Relaxed surfaces of W4N16Si8F (P63/mmc)

Miller indices refer to the conventional cell with roughly a = 5.8 Å, c = 20.5 Å. A slab's termination, or an adsorbate's site, needn't be the most stable one. Unless it was free, the lattice is the bulk crystal's, which may come from another functional.

A (0001) slab with O added as an adsorbate (4 F, 64 N, 1 O, 32 Si and 16 W atoms), relaxed in RPBE with the first 99 atoms held:
117
Lattice="5.8853 0 0 0 10.1936 0 0 0 36.2585" pbc="T T F"
F 0 0.004 5.921
Si 0 0.002 7.536
N 0 8.463 7.946
N 1.497 0.861 7.955
N 4.388 0.861 7.955
N 0 3.393 8.011
N 2.943 3.392 8.012
N 1.469 5.95 8.006
N 4.417 5.95 8.006
N 2.943 8.498 8.01
Si 2.943 0.004 8.505
Si 1.466 2.53 8.505
Si 4.419 2.53 8.505
Si 0 5.095 8.504
Si 2.943 5.094 8.467
Si 1.463 7.661 8.504
Si 4.422 7.661 8.504
N 0 0 10.226
N 2.943 5.097 10.226
N 2.943 0.002 10.276
N 1.473 2.548 10.276
N 4.413 2.548 10.276
N 0 5.098 10.276
N 1.47 7.644 10.276
N 4.415 7.644 10.276
W 0 1.664 11.5
W 2.943 1.699 11.5
W 1.502 4.265 11.5
W 4.384 4.265 11.5
W 0 6.796 11.5
W 2.943 6.761 11.5
W 1.441 9.362 11.5
W 4.444 9.362 11.5
N 2.943 0.002 12.724
N 1.473 2.548 12.724
N 4.413 2.548 12.724
N 0 5.098 12.724
N 1.47 7.644 12.724
N 4.415 7.644 12.724
N 0 0 12.774
N 2.943 5.097 12.774
Si 2.943 0.001 14.474
Si 1.472 2.548 14.474
Si 4.413 2.548 14.474
Si 0 5.098 14.474
Si 1.47 7.645 14.474
Si 4.415 7.645 14.474
Si 0 0 14.929
Si 2.943 5.097 14.929
N 1.514 0.874 14.983
N 4.372 0.874 14.983
N 2.943 3.349 14.983
N 0 3.398 14.977
N 1.429 5.971 14.983
N 4.456 5.971 14.983
N 0 8.446 14.983
N 2.943 8.495 14.977
F 0 0 16.879
F 2.943 5.097 16.879
Si 0 0 18.829
N 0 1.748 18.776
N 2.943 1.699 18.781
N 1.429 4.223 18.776
N 4.456 4.223 18.776
Si 2.943 5.097 18.829
N 0 6.796 18.781
N 2.943 6.845 18.776
N 1.514 9.32 18.776
N 4.372 9.32 18.776
Si 1.47 2.549 19.284
Si 4.415 2.549 19.284
Si 0 5.096 19.284
Si 1.472 7.646 19.284
Si 4.413 7.646 19.284
Si 2.943 10.192 19.284
N 0 0 20.985
N 1.47 2.549 21.035
N 4.415 2.549 21.035
N 0 5.095 21.035
N 2.943 5.097 20.985
N 1.473 7.646 21.035
N 4.413 7.646 21.035
N 2.943 10.192 21.035
W 1.441 0.832 22.259
W 4.444 0.832 22.259
W 0 3.398 22.259
W 2.943 3.433 22.259
W 1.502 5.929 22.259
W 4.384 5.929 22.259
W 0 8.53 22.259
W 2.943 8.495 22.259
N 0 0 23.533
N 1.47 2.549 23.483
N 4.415 2.549 23.483
N 0 5.095 23.483
N 2.943 5.097 23.533
N 1.473 7.646 23.483
N 4.413 7.646 23.483
N 2.943 10.192 23.483
Si 1.456 2.511 25.237
Si 5.845 5.113 25.228
Si 4.386 2.593 25.269
Si 1.504 7.61 25.264
Si 4.422 7.65 25.25
Si 2.944 10.191 25.256
Si 5.883 10.188 25.29
N 5.86 1.687 25.748
N 1.376 4.192 25.717
N 0.008 6.797 25.746
N 1.477 9.332 25.749
N 2.932 1.699 25.754
N 4.415 9.346 25.753
N 4.435 4.266 25.856
N 2.983 6.854 25.868
Si 3.263 5.299 26.677
O 1.852 4.495 27.088
F 3.892 5.658 28.111

A (0001) slab (4 F, 64 N, 32 Si and 16 W atoms), relaxed in RPBE with the first 99 atoms held:
116
Lattice="5.8853 0 0 0 10.1936 0 0 0 36.2585" pbc="T T F"
F 0 0.004 5.921
Si 0 0.002 7.536
N 0 8.463 7.946
N 1.497 0.861 7.955
N 4.388 0.861 7.955
N 0 3.393 8.011
N 2.943 3.392 8.012
N 1.469 5.95 8.006
N 4.417 5.95 8.006
N 2.943 8.498 8.01
Si 2.943 0.004 8.505
Si 1.466 2.53 8.505
Si 4.419 2.53 8.505
Si 0 5.095 8.504
Si 2.943 5.094 8.467
Si 1.463 7.661 8.504
Si 4.422 7.661 8.504
N 0 0 10.226
N 2.943 5.097 10.226
N 2.943 0.002 10.276
N 1.473 2.548 10.276
N 4.413 2.548 10.276
N 0 5.098 10.276
N 1.47 7.644 10.276
N 4.415 7.644 10.276
W 0 1.664 11.5
W 2.943 1.699 11.5
W 1.502 4.265 11.5
W 4.384 4.265 11.5
W 0 6.796 11.5
W 2.943 6.761 11.5
W 1.441 9.362 11.5
W 4.444 9.362 11.5
N 2.943 0.002 12.724
N 1.473 2.548 12.724
N 4.413 2.548 12.724
N 0 5.098 12.724
N 1.47 7.644 12.724
N 4.415 7.644 12.724
N 0 0 12.774
N 2.943 5.097 12.774
Si 2.943 0.001 14.474
Si 1.472 2.548 14.474
Si 4.413 2.548 14.474
Si 0 5.098 14.474
Si 1.47 7.645 14.474
Si 4.415 7.645 14.474
Si 0 0 14.929
Si 2.943 5.097 14.929
N 1.514 0.874 14.983
N 4.372 0.874 14.983
N 2.943 3.349 14.983
N 0 3.398 14.977
N 1.429 5.971 14.983
N 4.456 5.971 14.983
N 0 8.446 14.983
N 2.943 8.495 14.977
F 0 0 16.879
F 2.943 5.097 16.879
Si 0 0 18.829
N 0 1.748 18.776
N 2.943 1.699 18.781
N 1.429 4.223 18.776
N 4.456 4.223 18.776
Si 2.943 5.097 18.829
N 0 6.796 18.781
N 2.943 6.845 18.776
N 1.514 9.32 18.776
N 4.372 9.32 18.776
Si 1.47 2.549 19.284
Si 4.415 2.549 19.284
Si 0 5.096 19.284
Si 1.472 7.646 19.284
Si 4.413 7.646 19.284
Si 2.943 10.192 19.284
N 0 0 20.985
N 1.47 2.549 21.035
N 4.415 2.549 21.035
N 0 5.095 21.035
N 2.943 5.097 20.985
N 1.473 7.646 21.035
N 4.413 7.646 21.035
N 2.943 10.192 21.035
W 1.441 0.832 22.259
W 4.444 0.832 22.259
W 0 3.398 22.259
W 2.943 3.433 22.259
W 1.502 5.929 22.259
W 4.384 5.929 22.259
W 0 8.53 22.259
W 2.943 8.495 22.259
N 0 0 23.533
N 1.47 2.549 23.483
N 4.415 2.549 23.483
N 0 5.095 23.483
N 2.943 5.097 23.533
N 1.473 7.646 23.483
N 4.413 7.646 23.483
N 2.943 10.192 23.483
Si 0.003 0.005 25.291
Si 2.945 0.004 25.255
Si 1.481 2.57 25.254
Si 4.412 2.569 25.253
Si 0.006 5.095 25.254
Si 1.483 7.632 25.254
Si 4.409 7.632 25.253
N 0.004 1.708 25.746
N 2.947 1.706 25.747
N 0.003 6.795 25.748
N 1.453 4.239 25.808
N 4.446 4.238 25.802
N 2.946 6.831 25.812
N 1.477 9.342 25.753
N 4.414 9.343 25.752
Si 2.951 5.099 26.225
F 2.968 5.107 27.841
